Relaxed surfaces of HfZr3O8 (P1)

Miller indices refer to the conventional cell with roughly a = 5.1 Å, b = 5.1 Å, c = 5.3 Å, alpha = 89.9°, beta = 90.0°, gamma = 89.8°. A slab's termination, or an adsorbate's site, needn't be the most stable one. Unless it was free, the lattice is the bulk crystal's, which may come from another functional.

A (111) slab (8 Hf, 64 O and 24 Zr atoms), relaxed in r2SCAN with the first 40 atoms held:
96
Lattice="7.3109 0 0 0.3104 12.5115 0 0 0 26.8868" pbc="T T F"
O 5.654 0.433 11.28
O 4.144 4.281 11.334
O 2.154 6.689 11.28
O 0.644 10.537 11.334
O 2.127 1.379 11.67
O 5.938 7.635 11.67
Hf 0.303 0.128 12.091
Hf 4.113 6.384 12.091
Zr 3.843 0.206 12.193
Zr 0.343 6.462 12.193
Zr 2.441 3.394 12.281
Zr 6.252 9.65 12.281
Zr 5.982 3.461 12.378
O 0.642 4.34 12.391
Zr 2.482 9.717 12.378
O 4.452 10.596 12.391
O 4.298 2.294 12.94
O 0.797 8.549 12.94
O 5.782 5.495 13.037
O 2.282 11.751 13.037
O 7.081 1.772 13.163
O 3.581 8.028 13.163
O 3.03 5.13 13.443
O 6.841 11.385 13.443
O 4.14 0.151 14.305
O 2.15 2.558 14.251
O 0.64 6.407 14.305
O 5.96 8.814 14.251
O 5.934 3.504 14.642
O 2.434 9.76 14.642
Hf 4.109 2.254 15.063
Hf 0.609 8.509 15.063
Zr 0.339 2.331 15.165
Zr 4.149 8.587 15.165
Zr 6.248 5.519 15.253
Zr 2.478 5.586 15.349
Zr 2.748 11.775 15.253
Zr 6.289 11.842 15.349
O 0.638 0.21 15.363
O 4.448 6.465 15.363
O 3.28 12.47 7.978
O 0.365 2.146 8.377
O 5.685 4.474 8.381
O 4.245 8.424 8.369
O 2.012 10.221 8.375
O 6.048 11.765 8.525
O 2.226 5.537 8.558
Hf 3.877 10.731 8.91
O 0.458 8.267 9.043
O 4.184 2.181 9.165
Hf 0.234 4.195 9.199
Zr 2.248 1.198 9.29
Zr 6.043 1.211 9.264
Zr 3.861 4.382 9.265
Zr 2.492 7.583 9.273
Zr 0.293 10.583 9.286
Zr 5.859 7.709 9.515
O 0.511 0.096 9.955
O 4.283 6.419 9.994
O 2.041 3.403 10.057
O 5.793 9.695 10.106
O 7.054 5.87 10.24
O 3.47 11.981 10.388
O 6.555 2.949 10.523
O 3.003 9.142 10.537
O 0.754 4.431 15.937
O 4.659 10.614 15.883
O 5.795 1.362 16.013
O 3.683 3.913 16.128
O 2.187 7.566 16.077
O 7.493 10.182 16.155
O 3.029 1.019 16.401
O 6.721 7.415 16.388
O 0.68 2.248 17.218
O 2.53 11.039 17.199
O 5.937 4.992 17.32
O 4.157 8.556 17.401
O 2.466 5.473 17.549
O 6.19 11.853 17.622
Hf 4.559 10.651 17.979
Hf 0.619 4.335 18.118
Zr 4.097 4.28 18.121
Zr 0.714 10.688 18.111
Zr 6.404 1.445 18.198
Zr 2.598 7.43 18.199
Zr 2.553 1.233 18.333
O 4.478 2.246 18.303
Zr 6.074 7.38 18.281
O 6.184 9.424 18.724
O 0.444 6.38 18.832
O 0.676 0.163 18.881
O 2.318 3.323 18.907
O 1.676 9.058 18.855
O 4.332 6.446 18.998
O 3.919 12.188 19.087
O 6.74 3.172 19.218

A (1-11) slab (8 Hf, 64 O and 24 Zr atoms), relaxed in r2SCAN with the first 38 atoms held:
96
Lattice="7.3109 0 0 -0.2949 12.5452 0 0 0 26.8549" pbc="T T F"
Hf 0.008 4.141 11.527
Hf 3.516 10.413 11.527
Zr 3.548 4.07 11.633
O 5.359 5.008 11.557
Zr 7.056 10.342 11.633
O 1.556 11.28 11.557
Zr 2.143 0.869 11.719
Zr 5.651 7.141 11.719
Zr 5.683 0.799 11.813
Zr 1.88 7.072 11.813
O 3.846 2.05 12.256
O 0.043 8.323 12.256
O 1.833 4.94 12.578
O 5.341 11.212 12.578
O 0.343 1.067 12.65
O 3.851 7.34 12.65
O 6.786 3.651 13.427
O 2.983 9.924 13.427
O 2.731 0.322 13.735
O 6.239 6.595 13.735
O 4.003 4.029 13.85
O 0.2 10.302 13.85
O 5.484 0.824 13.951
O 1.681 7.097 13.951
Hf 3.814 2.005 14.491
O 1.855 2.871 14.52
Hf 0.012 8.277 14.491
O 5.363 9.144 14.52
Zr 0.044 1.933 14.597
Zr 3.552 8.206 14.597
Zr 2.146 5.005 14.682
Zr 5.654 11.278 14.682
Zr 5.687 4.935 14.777
Zr 1.884 11.208 14.777
O 3.849 6.187 15.22
O 0.047 12.459 15.22
O 5.639 2.803 15.542
O 1.836 9.076 15.542
O 6.56 7.982 7.668
O 2.397 4.506 7.818
O 1.65 11.277 7.886
O 4.556 1.376 8.018
O 5.277 4.983 8.028
O 3.665 8.128 7.973
O 5.556 11.26 8.074
O 0.07 1.69 8.164
Hf 3.444 6.083 8.566
O 1.514 7.061 8.606
Hf -0.058 12.235 8.622
Zr 6.893 6.247 8.702
Zr 3.395 12.259 8.675
Zr 5.568 2.98 8.773
Zr 1.896 9.108 8.767
Zr 5.383 9.171 8.751
Zr 1.753 2.954 8.888
O 0.093 4.155 9.253
O 3.519 10.299 9.329
O 2.107 0.814 9.488
O 0.068 9.803 9.572
O 3.77 3.302 9.71
O 5.296 7.049 9.664
O 2.979 5.814 10.475
O 6.609 12.232 10.499
O 6.128 2.489 10.73
O 2.33 8.748 10.764
O 3.801 12.383 10.796
O 0.181 6.161 10.866
O 1.618 2.904 11.004
O 5.224 9.248 10.951
O 3.874 11.458 15.622
O 0.342 5.212 15.656
O 3.332 1.365 16.305
O 6.768 7.74 16.336
O 2.836 4.298 16.502
O 6.286 10.705 16.652
O 0.485 1.969 16.763
O 3.936 8.185 16.803
O 5.461 4.893 16.917
O 1.709 11.23 16.884
Hf 0.14 12.541 17.343
Zr 6.012 2.866 17.591
Zr -0.061 6.032 17.615
Hf 3.756 6.027 17.55
Zr 2.136 9.183 17.606
Zr 3.502 12.422 17.609
O 1.827 6.973 17.723
Zr 5.747 9.036 17.68
O 5.858 0.533 17.863
Zr 2.434 3.081 18.025
O 3.779 10.317 18.306
O 0.224 4.067 18.368
O 2.04 0.673 18.499
O 4.29 2.475 18.502
O 5.575 6.93 18.471
O 0.304 9.238 18.496
O 3.054 4.779 18.914

A (-111) slab (8 Hf, 64 O and 24 Zr atoms), relaxed in r2SCAN with the first 40 atoms held:
96
Lattice="7.3131 0 0 0.274 12.5322 0 0 0 26.8635" pbc="T T F"
Zr 5.65 1.142 11.538
Zr 2.13 7.408 11.538
Zr 2.106 1.071 11.634
O 0.314 2.036 11.556
Zr 5.899 7.337 11.634
O 4.108 8.302 11.556
Hf 7.302 4.143 11.719
Hf 3.783 10.409 11.719
Zr 3.769 4.076 11.819
Zr 0.249 10.343 11.819
O 5.608 5.324 12.249
O 2.088 11.59 12.249
O 3.815 1.945 12.596
O 1.794 4.368 12.629
O 0.296 8.211 12.596
O 5.587 10.634 12.629
O 6.214 0.65 13.432
O 2.695 6.917 13.432
O 6.739 3.597 13.713
O 3.219 9.863 13.713
O 1.658 1.044 13.857
O 5.451 7.31 13.857
O 3.955 4.092 13.954
O 0.435 10.358 13.954
Zr 5.635 5.277 14.504
O 0.3 6.17 14.522
Zr 2.116 11.543 14.504
O 4.093 12.436 14.522
Zr 2.091 5.206 14.6
Zr 5.885 11.472 14.6
Hf 3.494 2.012 14.684
Hf 7.288 8.278 14.684
Zr 7.274 1.945 14.785
Zr 3.754 8.211 14.785
O 1.8 3.192 15.214
O 5.593 9.459 15.214
O 5.299 2.237 15.594
O 3.801 6.08 15.561
O 1.779 8.503 15.594
O 0.282 12.346 15.561
O 2.955 11.211 7.639
O 7.091 7.776 7.8
O 0.187 1.981 7.892
O 4.89 4.652 8.043
O 4.158 8.218 8.018
O 5.809 11.41 7.983
O 3.633 1.974 8.052
O 2.083 4.979 8.172
Zr 1.931 2.937 8.608
Zr 6.022 9.331 8.555
O 0.659 10.363 8.603
Zr 5.767 2.992 8.686
Zr 2.563 9.512 8.698
Zr 4.071 12.416 8.749
Hf 3.874 6.251 8.784
Hf 7.535 12.387 8.79
Zr 0.395 6.218 8.894
O 5.642 1.036 9.349
O 2.05 7.418 9.264
O 1.79 0.535 9.546
O 7.352 4.087 9.502
O 5.68 6.606 9.693
O 4.154 10.311 9.678
O 2.593 2.943 10.493
O 6.507 9.079 10.474
O 3.349 5.757 10.718
O 5.376 3.127 10.814
O 7.139 12.018 10.757
O 1.964 9.438 10.878
O 0.508 6.164 11.008
O 4.202 12.498 10.958
O 6.146 4.676 16.334
O 2.69 11.009 16.345
O 6.624 7.577 16.504
O 2.908 1.445 16.639
O 1.647 5.249 16.779
O 5.504 11.473 16.827
O 0.134 1.952 16.887
O 3.964 8.16 16.926
Zr 1.706 3.269 17.373
Zr 5.645 3.124 17.599
Hf 3.424 6.155 17.578
Zr 2.176 9.293 17.615
Zr 5.693 9.295 17.584
Hf 7.293 12.456 17.593
O 0.322 10.289 17.735
Zr 3.672 12.302 17.698
O 3.613 3.842 17.856
Zr 7.003 6.326 18.004
O 5.399 1.07 18.313
O 1.907 7.336 18.358
O 1.536 0.027 18.482
O 7.382 3.947 18.51
O 5.14 5.825 18.504
O 3.811 10.211 18.496
O 6.425 8.075 18.92

A (11-1) slab (8 Hf, 64 O and 24 Zr atoms), relaxed in r2SCAN with the first 40 atoms held:
96
Lattice="7.3131 0 0 -0.3311 12.5218 0 0 0 26.8734" pbc="T T F"
O 3.834 1.304 11.258
O 5.319 5.14 11.332
O 0.011 7.564 11.258
O 1.497 11.401 11.332
O 0.022 2.26 11.676
O 3.513 8.521 11.676
Zr 1.856 1.001 12.099
Zr 5.347 7.262 12.099
Zr 5.625 1.069 12.196
Zr 1.803 7.33 12.196
Hf 7.014 4.26 12.281
Hf 3.192 10.521 12.281
Zr 3.48 4.334 12.377
O 1.505 5.194 12.359
Zr 6.971 10.595 12.377
O 4.996 11.455 12.359
O 5.177 3.166 12.934
O 1.355 9.427 12.934
O 0.175 0.1 13.045
O 3.666 6.361 13.045
O 2.421 2.638 13.17
O 5.911 8.899 13.17
O 6.45 5.975 13.437
O 2.628 12.236 13.437
O 0.026 3.432 14.226
O 3.517 9.692 14.226
O 5.334 1.007 14.301
O 1.511 7.268 14.301
O 3.527 4.388 14.645
O 7.018 10.649 14.645
Zr 5.361 3.129 15.067
Zr 1.539 9.39 15.067
Hf 7.028 0.127 15.25
Zr 1.817 3.197 15.165
Hf 3.206 6.388 15.25
Zr 5.308 9.458 15.165
Zr 3.495 0.201 15.345
O 1.52 1.062 15.328
Zr 6.986 6.462 15.345
O 5.011 7.322 15.328
O 2.693 7.112 7.964
O 3.981 4.873 8.348
O 1.742 3.006 8.38
O 5.279 9.274 8.388
O -0.046 11.613 8.379
O -0.1 6.415 8.534
O 3.747 0.139 8.573
Zr 2.113 5.365 8.882
O 5.486 2.854 9.037
O 1.447 9.308 9.143
Zr 5.397 11.338 9.181
Hf 3.474 2.171 9.301
Zr 5.683 5.213 9.288
Zr 3.402 8.343 9.296
Hf 6.91 8.349 9.29
Zr 1.776 11.503 9.268
Zr 0.1 2.32 9.511
O 1.69 1.028 9.999
O 5.144 7.236 9.962
O 0.153 4.297 10.11
O 3.584 10.52 10.069
O 6.254 0.481 10.252
O 2.509 6.614 10.383
O 2.999 3.744 10.533
O 6.418 10.055 10.528
O 1.318 5.237 15.881
O 4.903 11.567 15.939
O -0.162 8.488 16.025
O 3.785 2.17 16.097
O 1.981 11.041 16.135
O 5.814 4.8 16.171
O 6.59 2.013 16.363
O 2.633 8.126 16.392
O 3.465 5.674 17.178
O 4.965 9.355 17.214
O -0.265 12.155 17.309
O 1.811 3.145 17.386
O 3.487 0.084 17.548
O 7.101 6.492 17.639
Zr 1.438 5.271 17.998
Zr 5.255 5.298 18.123
Zr 1.541 11.403 18.124
Zr 5.035 11.472 18.132
Hf 3.373 2.035 18.186
Hf 6.56 8.554 18.157
Zr 7.232 1.996 18.263
Zr 3.118 8.37 18.321
O 1.168 9.354 18.281
O 7.08 4.025 18.716
O 5.506 1.042 18.801
O 4.242 3.696 18.85
O 5.003 7.306 18.882
O 3.326 10.441 18.911
O 1.663 1.081 19.013
O 2.087 6.799 19.101
O 6.242 10.303 19.188

A (11-2) slab (5 Hf, 40 O and 15 Zr atoms), relaxed in r2SCAN with the first 24 atoms held:
60
Lattice="7.1684 0 0 0.0413 8.9208 0 0 0 26.5231" pbc="T T F"
Zr 5.39 2.981 11.412
O 1.882 5 11.585
Zr 1.688 2.881 11.742
O 5.184 0.752 11.751
O 5.977 4.926 12.145
O 0.597 7.089 12.219
O 1.898 0.853 12.439
Zr 7.056 0.063 12.545
O 3.686 3.051 12.524
O 3.691 6.575 12.479
O 6.995 2.325 12.647
Hf 3.634 8.691 12.739
Zr 1.824 5.879 13.537
O 5.484 7.898 13.711
O 1.618 3.649 13.876
Zr 5.291 5.778 13.868
O 4.159 1.065 14.344
O 2.411 7.824 14.27
O 0.084 0.552 14.604
O 5.501 3.751 14.565
O 0.12 5.948 14.649
Zr 3.491 2.961 14.671
O 3.43 5.223 14.772
Hf 0.027 2.667 14.864
O 5.689 3.255 7.417
O 2.147 3.312 7.664
O 0.527 0.79 7.896
Zr 0.324 2.759 8.318
Hf 3.997 2.782 8.315
O 3.716 0.68 8.376
Zr 1.764 8.913 9.234
O 1.719 6.643 9.487
O 5.574 1.978 9.618
Zr 5.194 8.879 9.747
O 4.023 4.093 9.936
O 5.416 6.697 9.868
O 1.8 1.91 9.956
O 0.045 3.927 10.113
O 7.198 8.673 10.349
Zr 3.43 6.021 10.504
Hf 0.039 5.93 10.635
O 3.42 8.253 10.592
Zr 5.412 8.789 15.794
O 5.235 6.571 15.942
O 1.92 1.892 15.962
Zr 1.801 8.658 16.02
O 5.936 1.776 16.388
O 0.299 3.961 16.476
O 3.796 3.593 16.592
O 1.943 6.588 16.659
Zr 7.103 5.947 16.773
O 3.678 8.698 16.78
O 7.119 8.126 16.85
Hf 3.683 5.545 17.006
Zr 5.893 3.001 18.02
O 5.596 5.112 18.015
Zr 2.379 2.88 18.08
O 2.542 4.77 18.471
O 4.167 2.354 18.845
O 0.486 2.477 18.777

A (102) slab (5 Hf, 40 O and 15 Zr atoms), relaxed in r2SCAN with the first 20 atoms held:
60
Lattice="5.0885 0 0 -0.0186 11.4154 0 0 0 25.9229" pbc="T T F"
O 4.368 0.737 11.097
Zr 5.068 10.242 11.094
Zr 2.538 4.684 11.382
O 4.367 5.838 11.404
O 1.808 1.298 12.18
Hf -0.001 2.44 12.18
O 1.831 6.383 12.509
Zr 2.533 8.294 12.477
O 1.258 9.986 12.784
O 1.272 3.943 12.95
O 3.809 10.088 12.969
O 3.825 4.043 13.132
Zr -0.007 5.753 13.434
O 4.362 7.663 13.437
Zr 2.551 0.195 13.722
O 4.38 1.349 13.743
O 1.803 8.224 14.519
Hf -0.006 9.366 14.52
O 1.844 1.894 14.849
Zr 2.546 3.804 14.817
O 1.35 4.371 7.343
O 1.614 10.212 7.369
Zr 2.386 5.918 7.986
O 1.165 7.505 8.144
Hf 0.475 0.146 8.174
O 1.614 1.768 8.317
O 3.668 7.632 8.336
O 4.182 1.797 8.422
Zr 0.238 3.446 8.745
O 4.132 5.166 8.738
Zr 2.432 9.135 8.863
O 4.148 10.419 9.059
O 1.583 5.635 9.82
Hf 4.983 7.016 9.771
O 1.532 11.066 9.869
Zr 2.724 1.519 10.032
O 1.329 3.097 10.463
O 1.233 8.502 10.556
O 3.856 3.197 10.661
O 3.79 8.572 10.787
O 1.249 5.458 15.121
O 1.301 10.842 15.249
O 3.799 5.535 15.344
O 3.878 10.942 15.45
Zr 0.184 1.121 15.887
O 4.12 3.007 16.043
Zr 2.452 7.033 16.142
O 4.168 8.423 16.089
O 1.627 3.65 16.861
Hf 5.001 4.916 17.015
O 1.613 8.883 17.21
Zr 2.781 10.608 17.169
O 1.631 0.819 17.497
O 4.152 0.883 17.598
O 1.142 6.407 17.573
Zr 3.017 2.51 17.781
O 3.745 6.527 17.755
Zr 4.948 8.135 17.926
O 4.215 3.858 18.536
O 3.915 9.685 18.565

A (001) slab (2 Hf, 16 O and 6 Zr atoms), relaxed in r2SCAN with the first 9 atoms held:
24
Lattice="5.0622 0 0 0.0131 5.0884 0 0 0 25.3445" pbc="T T F"
O 1.018 1.805 10.663
Hf 0.014 5.088 11.191
Zr 2.711 2.544 11.52
O 1.702 4.375 12.073
O 4.09 1.275 12.568
O 4.091 3.828 12.776
O 1.724 1.839 13.305
Zr 2.718 5.087 13.834
Zr 0.017 2.546 14.16
O 3.834 3.801 7.661
O 1.376 1.463 7.892
Zr 2.657 5.079 8.608
Zr 0.027 2.622 8.797
O 1.08 4.234 9.451
O 3.75 1.271 9.753
O 3.733 3.839 10.251
O 1.087 4.281 14.743
O 3.771 1.26 15.1
O 3.784 3.798 15.621
O 1.121 1.624 15.916
Hf 0.038 0.053 16.553
Zr 2.659 2.521 16.769
O 1.368 3.967 17.48
O 3.85 1.219 17.681

A (10-3) slab (7 Hf, 56 O and 21 Zr atoms), relaxed in r2SCAN with the first 32 atoms held:
84
Lattice="5.0885 0 0 0.0466 16.0787 0 0 0 27.1352" pbc="T T F"
O 1.829 0.585 11.329
O 4.373 5.164 11.422
Zr 2.544 4.033 11.622
O 3.834 7.942 11.64
Zr 2.569 12.227 11.677
O 1.282 7.877 11.841
O 1.827 10.348 11.932
O 4.365 0.154 12.484
O 3.823 2.643 12.604
O 1.27 2.58 12.802
Zr 5.093 6.472 12.814
Hf 5.12 14.347 12.762
O 1.842 5.367 12.99
O 4.386 9.946 13.083
Zr 2.536 0.93 13.338
Zr 2.557 8.815 13.283
O 3.847 12.724 13.301
O 1.295 12.658 13.502
O 1.84 15.13 13.594
O 4.378 4.936 14.145
O 3.836 7.425 14.265
Hf 5.086 3.05 14.423
O 1.283 7.362 14.463
Zr 5.106 11.254 14.475
O 1.855 10.149 14.652
O 4.399 14.728 14.744
Zr 2.57 13.597 14.944
O 3.813 1.427 14.962
Zr 2.549 5.712 14.999
O 1.262 1.362 15.163
O 1.806 3.833 15.255
O 4.391 9.718 15.806
O 3.782 1.564 7.22
O 1.222 3.941 7.855
Hf 4.777 0.062 8.032
O 4.214 11.764 7.963
Zr 2.474 2.544 8.426
O 3.66 14.553 8.351
O 1.06 14.49 8.563
O 1.436 0.856 8.68
O 4.087 6.243 8.805
Zr 3.026 10.522 8.918
O 4.193 8.96 9.317
Zr 4.998 13.022 9.306
Hf 0.157 4.767 9.373
O 1.655 8.931 9.443
O 1.67 11.83 9.662
O 4.053 0.55 9.797
O 3.831 3.251 9.824
Zr 2.859 7.345 9.947
Zr 2.424 15.209 9.917
O 1.291 3.081 10.31
O 1.763 5.626 10.254
O 4.135 11.247 10.577
O 3.81 13.872 10.902
Hf 0.194 9.42 10.996
O 1.261 13.835 11.145
Zr 0.021 1.689 11.18
O 3.894 12.228 15.881
Hf 5.104 7.852 16.022
O 1.369 12.155 16.135
Zr 4.982 0.052 16.191
O 1.652 14.757 16.354
O 4.274 3.419 16.452
O 3.87 6.269 16.529
Zr 2.401 2.28 16.734
Zr 2.78 10.658 16.764
O 1.326 6.238 16.948
O 1.62 8.852 17.113
O 3.652 0.849 17.513
O 4.181 14.393 17.532
O 1.168 0.784 17.732
Zr 0.05 4.719 17.654
Hf 0.282 12.723 17.759
O 4.252 8.31 18.024
O 1.636 3.609 18.05
Zr 2.437 15.293 18.127
O 4.284 11.101 18.277
Zr 2.796 6.967 18.363
O 1.707 11.104 18.482
Zr 0.637 9.482 18.803
O 1.41 13.835 18.98
O 3.969 5.535 19.059
O 1.707 8.036 19.674

A (10-2) slab (5 Hf, 40 O and 15 Zr atoms), relaxed in r2SCAN with the first 20 atoms held:
60
Lattice="5.0885 0 0 0.0336 11.4182 0 0 0 25.938" pbc="T T F"
O 1.801 0.656 11.098
Zr 2.543 2.551 11.119
O 1.849 6.992 11.42
Zr 5.1 8.111 11.406
O 4.36 0.09 12.178
Zr 2.565 10.36 12.211
Hf 5.093 4.491 12.501
O 4.385 6.398 12.5
O 3.821 2.807 12.798
O 1.269 2.713 12.987
O 3.844 8.843 12.981
O 1.291 8.751 13.168
O 1.814 5.145 13.438
Zr 2.556 7.041 13.458
Zr 5.08 1.182 13.746
O 1.829 0.063 13.76
O 4.373 4.579 14.518
Zr 2.544 3.432 14.551
Hf 5.107 8.981 14.84
O 4.398 10.887 14.839
O 4.223 2.584 7.389
O 3.907 8.419 7.373
Hf 4.939 6.89 8.04
Zr 3.015 1.241 8.156
O 3.728 5.288 8.175
O 4.166 11.029 8.345
O 1.128 5.19 8.357
O 1.635 11.012 8.466
O 1.582 7.661 8.747
Zr 2.789 9.358 8.766
Zr 4.999 3.665 8.899
O 1.674 2.44 9.074
Zr 2.453 5.775 9.798
O 4.153 7.173 9.837
O 4.129 1.729 9.897
Hf 0.188 11.276 10.062
O 3.894 9.701 10.482
O 3.805 4.288 10.6
O 1.321 9.612 10.692
O 1.253 4.227 10.827
O 3.81 7.335 15.141
O 3.855 1.936 15.278
O 1.255 7.264 15.371
O 1.328 1.857 15.485
Zr 2.71 0.248 15.901
O 1.622 4.398 16.104
O 1.573 9.801 16.05
Zr 5.002 5.759 16.156
O 4.191 9.153 16.862
Zr 2.463 7.872 17.054
Hf 0.223 2.168 17.174
O 4.143 3.877 17.199
O 4.145 0.556 17.519
O 1.577 0.504 17.61
O 3.692 6.364 17.599
O 1.197 6.25 17.792
Zr 0.477 10.298 17.794
Zr 2.401 4.64 17.946
O 1.346 3.098 18.56
O 1.675 8.953 18.564

A (-121) slab (5 Hf, 40 O and 15 Zr atoms), relaxed in r2SCAN with the first 24 atoms held:
60
Lattice="7.3131 0 0 0.2883 8.9059 0 0 0 25.5008" pbc="T T F"
Hf 0.003 0.008 10.756
O 0.464 2.212 10.76
Zr 4.071 8.817 10.829
O 4.118 6.549 10.851
O 6.517 5.049 11.208
O 5.622 0.944 11.649
Zr 5.913 3.047 11.741
Zr 2.144 3.146 11.674
O 1.96 5.279 11.74
O 2.096 8.823 11.689
O 4.122 3.983 11.988
O 7.041 7.734 12.455
Hf 3.797 5.916 12.843
O 4.257 8.121 12.847
O 0.31 3.551 12.938
Zr 0.263 5.82 12.915
O 2.709 2.052 13.295
O 2.102 6.853 13.736
Zr 2.106 0.05 13.827
Zr 5.65 0.149 13.76
O 5.466 2.281 13.827
O 5.601 5.825 13.776
O 0.314 0.985 14.074
O 3.233 4.737 14.542
O 4.07 1.663 7.438
O 1.786 2.702 7.517
Zr 2.36 0.753 7.993
O 7.038 4.902 8.316
Hf 3.835 3.229 8.619
O 4.14 5.283 8.56
O 0.487 0.804 8.74
Zr 0.321 3.069 8.826
O 3.098 8.018 9.047
O 5.557 2.997 9.619
O 2.109 4.008 9.636
Zr 5.982 6.099 9.559
Zr 2.479 6.073 9.748
O 5.777 8.144 9.783
O 0.696 6.996 9.888
O 3.101 1.699 9.953
Hf 7.202 2.943 14.926
O 0.447 5.098 14.941
O 3.882 0.526 15.049
Zr 3.845 2.865 15.082
O 6.499 7.963 15.328
O 1.822 2.717 15.515
O 5.583 3.918 15.857
Zr 5.948 5.975 15.908
O 2.009 8.161 15.894
Zr 2.102 5.962 15.995
O 4.09 6.702 16.504
O 7.225 1.861 16.793
Hf 3.839 8.831 17.001
O 3.673 2.053 17.063
O 0.234 6.537 17.122
Zr 7.531 8.656 17.103
O 2.107 4.535 17.435
Zr 1.771 2.561 17.497
O 5.658 8.687 17.816
O 1.816 0.471 18.116

A (001) slab (2 Hf, 16 O and 6 Zr atoms), relaxed in r2SCAN with the first 8 atoms held:
24
Lattice="5.0622 0 0 0.0131 5.0884 0 0 0 25.3416" pbc="T T F"
Zr 2.718 5.087 11.185
Zr 0.017 2.546 11.511
O 1.024 4.373 12.071
O 3.716 1.275 12.565
O 3.718 3.826 12.776
O 1.02 1.813 13.29
Hf 0.003 0.007 13.818
Zr 2.713 2.551 14.147
O 3.941 3.797 7.655
O 1.319 1.406 7.875
Hf 0.061 5.056 8.615
Zr 2.673 2.593 8.749
O 1.609 4.17 9.439
O 4.01 1.258 9.721
O 4.047 3.824 10.234
O 1.641 1.729 10.611
O 1.624 4.276 14.734
O 4.043 1.277 15.088
O 4.018 3.817 15.588
O 1.628 1.651 15.907
Zr 2.681 0.064 16.571
Zr 0.073 2.538 16.734
O 1.352 3.983 17.479
O 3.949 1.259 17.678
